Relaxed structures from a DFT study of these cases:
- solid Mo(C7H7O2)(allyl)(CO)2 (C7H7O2 has SMILES COC([O-])=C1C=CC=C1); molecular crystal, 4 formula units per primitive cell
- gaseous Mo(C7H7O2)(allyl)(CO)2 (C7H7O2 has SMILES COC([O-])=C1C=CC=C1); 4 formula units per primitive cell

They can include metastable forms, forms that only their symmetry keeps from distorting, and reference structures, such as a clean host or a free molecule. Many lattices were held, and may come from another functional.

The crystal (MoC12H12O4), relaxed in rev-vdW-DF2 with the lattice free:
{"group": "C2/c", "cell": {"a": 16.948, "b": 12.106, "c": 13.758, "beta": 123.28}, "sites": [["C", "8f", 0.0164, 0.3106, 0.8976], ["C", "8f", 0.0341, 0.108, 0.658], ["C", "8f", 0.0513, 0.4984, 0.4138], ["C", "8f", 0.0514, 0.2248, 0.6771], ["C", "8f", 0.086, 0.1561, 0.4784], ["C", "8f", 0.112, 0.0524, 0.7529], ["C", "8f", 0.1414, 0.2396, 0.785], ["C", "8f", 0.175, 0.3547, 0.2789], ["C", "8f", 0.1781, 0.1333, 0.8308], ["C", "8f", 0.2053, 0.2905, 0.6123], ["C", "8f", 0.214, 0.0008, 0.5956], ["C", "8f", 0.2167, 0.4597, 0.2917], ["H", "8f", 0.0137, 0.4222, 0.3693], ["H", "8f", 0.0291, 0.0703, 0.9148], ["H", "8f", 0.0744, 0.4965, 0.5056], ["H", "8f", 0.1129, 0.4903, 0.908], ["H", "8f", 0.1197, 0.0368, 0.264], ["H", "8f", 0.1297, 0.3198, 0.1917], ["H", "8f", 0.1608, 0.3264, 0.3434], ["H", "8f", 0.1739, 0.3184, 0.825], ["H", "8f", 0.1774, 0.0767, 0.0876], ["H", "8f", 0.2044, 0.4967, 0.715], ["H", "8f", 0.2191, 0.022, 0.5221], ["H", "8f", 0.2465, 0.1175, 0.9104], ["Mo", "8f", 0.163, 0.157, 0.6473], ["O", "8f", 0.0155, 0.413, 0.6471], ["O", "8f", 0.0368, 0.1607, 0.3764], ["O", "8f", 0.0936, 0.293, 0.9876], ["O", "8f", 0.2295, 0.372, 0.5884]]}

A free molecule (12 C, 12 H, 1 Mo and 4 O atoms), relaxed in rev-vdW-DF2:
29
pbc="F F F"
H 3.368 1.368 -2.4
H 2.497 2.518 -3.461
H 3.243 3.106 -1.924
H -0.026 -3.181 1.83
H -1.672 -3.169 1.002
H -0.586 0.236 3.429
H 0.623 -1.146 3.281
H -2.345 -1.176 2.352
H -3.282 -0.69 -0.345
H -2.625 1.415 1.215
H -1.375 -0.942 -2.26
H -0.314 2.47 0.276
O 1.513 -2.789 -0.689
O 2.527 0.385 1.55
O 1.015 0.355 -3.103
C 0.837 -1.965 -0.202
C 1.47 0.012 1.205
O 1.53 2.047 -1.661
C 0.759 1.019 -2.109
C 2.74 2.269 -2.42
C -0.907 -2.605 1.541
C -0.293 -0.681 2.913
C -1.298 -1.491 2.327
C -2.402 -0.061 -0.463
C -2.054 1.052 0.362
C -1.404 -0.21 -1.458
C -0.836 1.601 -0.114
C -0.424 0.821 -1.251
Mo -0.278 -0.567 0.576

A free molecule (12 C, 12 H, 1 Mo and 4 O atoms), relaxed in rev-vdW-DF2:
29
pbc="F F F"
H 2.931 2.342 -1.517
H 2.568 2.142 -3.258
H 1.962 3.599 -2.379
H 1.05 0.575 2.838
H 1.632 1.21 1.209
H 0.604 -2.974 1.509
H 0.438 -1.929 3.017
H 1.831 -1.12 0.346
H -2.404 -2.548 -0.729
H -3.523 -0.091 -0.478
H 0.171 -2.208 -1.516
H -1.635 1.751 -1.116
O -1.545 2.046 2.585
O -2.547 -1.836 3.039
O 2.025 -0.103 -1.949
C -1.256 1.106 1.946
C -1.878 -1.31 2.23
O 0.931 1.897 -1.97
C 0.996 0.548 -1.814
C 2.188 2.531 -2.304
C 1.162 0.396 1.767
C 0.589 -1.969 1.937
C 1.306 -0.933 1.289
C -1.902 -1.599 -0.897
C -2.494 -0.297 -0.76
C -0.561 -1.427 -1.32
C -1.51 0.671 -1.106
C -0.311 -0.024 -1.452
Mo -0.817 -0.445 0.852

A free molecule (12 C, 12 H, 1 Mo and 4 O atoms), relaxed in rev-vdW-DF2:
29
pbc="F F F"
H 2.986 -2.207 -1.617
H 2.715 -1.807 -3.34
H 3.976 -0.916 -2.404
H 0.817 -0.977 2.811
H 1.603 -1.291 1.175
H -2.706 -1.43 1.42
H -1.761 -1.06 2.957
H -0.581 -2.063 0.25
H -3.061 1.737 -0.666
H -0.954 3.409 -0.322
H -2.095 -0.638 -1.558
H 1.298 2.062 -1.011
O 1.544 1.932 2.698
O -2.472 1.84 3.101
O 0.397 -1.895 -2.049
C 0.723 1.431 2.027
C -1.776 1.372 2.28
O 2.073 -0.352 -1.974
C 0.779 -0.748 -1.85
C 2.994 -1.398 -2.36
C 0.687 -1.081 1.733
C -1.747 -1.166 1.871
C -0.55 -1.551 1.218
C -2.016 1.491 -0.84
C -0.901 2.376 -0.654
C -1.519 0.253 -1.317
C 0.282 1.675 -1.025
C -0.096 0.36 -1.435
Mo -0.641 0.643 0.881
